Relaxed structures from a DFT study of the reaction HCl* → Cl* + H* on Si-terminated tetragonal MoSi2(112) precovered with 9.7 N per nm²

They can include metastable forms and reference structures, such as a clean host or a free molecule. Learned potentials proposed many of the starting structures, and made any amorphous part.

A slab (Mo24N12Si60), relaxed in rev-vdW-DF2 with the first 48 atoms held:
96
Lattice="12.8556 0 0 -3.222 9.6417 0 0 0 25" pbc="T T F"
Si 3.178 3.18 6
Si 9.606 3.18 6
Si -0.039 6.394 6
Si 6.389 6.394 6
Si 3.172 9.608 6
Si 9.6 9.608 6
Si 5.609 2.397 6.673
Si 12.036 2.397 6.673
Si 2.392 5.611 6.673
Si 8.82 5.611 6.673
Si -0.825 8.825 6.673
Si 5.603 8.825 6.673
Mo 1.581 1.583 7.321
Mo 8.009 1.583 7.321
Mo 4.793 4.797 7.321
Mo 11.22 4.797 7.321
Mo 1.576 8.011 7.321
Mo 8.004 8.011 7.321
Si 3.982 0.769 7.968
Si 10.41 0.769 7.968
Si 0.765 3.983 7.968
Si 7.193 3.983 7.968
Si 3.977 7.197 7.968
Si 10.404 7.197 7.968
Si 3.196 3.199 8.641
Si 9.624 3.199 8.641
Si -0.02 6.413 8.641
Si 6.407 6.413 8.641
Si 3.191 9.627 8.641
Si 9.619 9.627 8.641
Mo 5.597 2.385 9.289
Mo 12.024 2.385 9.289
Mo 2.38 5.599 9.289
Mo 8.808 5.599 9.289
Mo -0.836 8.813 9.289
Mo 5.591 8.813 9.289
Si 1.57 1.571 9.937
Si 7.997 1.571 9.937
Si 4.781 4.785 9.937
Si 11.209 4.785 9.937
Si 1.564 7.999 9.937
Si 7.992 7.999 9.937
Si 4 0.787 10.609
Si 10.428 0.787 10.609
Si 0.784 4.001 10.609
Si 7.212 4.001 10.609
Si 3.995 7.215 10.609
Si 10.423 7.215 10.609
Mo 3.173 3.218 11.21
Mo 9.617 3.188 11.245
Mo -0.025 6.415 11.249
Mo 6.407 6.376 11.22
Mo 3.187 9.62 11.294
Mo 9.615 9.635 11.322
Si 5.553 2.428 11.808
Si 12.008 2.433 11.94
Si 2.353 5.676 11.929
Si 5.646 8.745 11.908
Si -0.787 8.768 11.988
Si 8.751 5.549 12.091
Si 8.088 1.518 12.39
Si 1.649 1.652 12.472
Si -1.586 4.885 12.465
Si 4.877 4.861 12.509
Si 8.076 8.043 12.581
Si 1.573 8.052 12.979
Mo 4.013 0.933 13.104
Mo 10.394 0.785 13.166
Mo 7.165 3.771 13.165
Mo 0.822 4.016 13.273
Mo 4.101 7.216 13.276
Mo 10.403 7.173 13.277
Si -0.029 0.138 13.938
Si 6.31 0.392 13.867
Si 9.268 2.817 14.056
N 5.81 2.039 14.258
Si 2.914 5.216 14.354
Si 0.11 6.112 14.441
Si -0.923 2.873 14.629
N 0.729 7.744 14.602
Si 5.798 8.843 14.566
Si 2.565 2.508 14.656
N 5.938 7.141 14.711
N -2.152 8.763 14.71
N 4.05 8.905 14.691
Si -0.475 9.044 14.748
N 11.888 1.193 14.88
Si 5.338 3.515 14.944
Si 7.141 5.976 14.866
N 8.788 6.322 15.092
N 3.172 0.983 15.226
N 10.378 3.638 15.175
N 3.67 3.8 15.191
Si 10.128 5.338 15.191
N -1.382 6.294 15.183
N 6.67 4.436 15.344
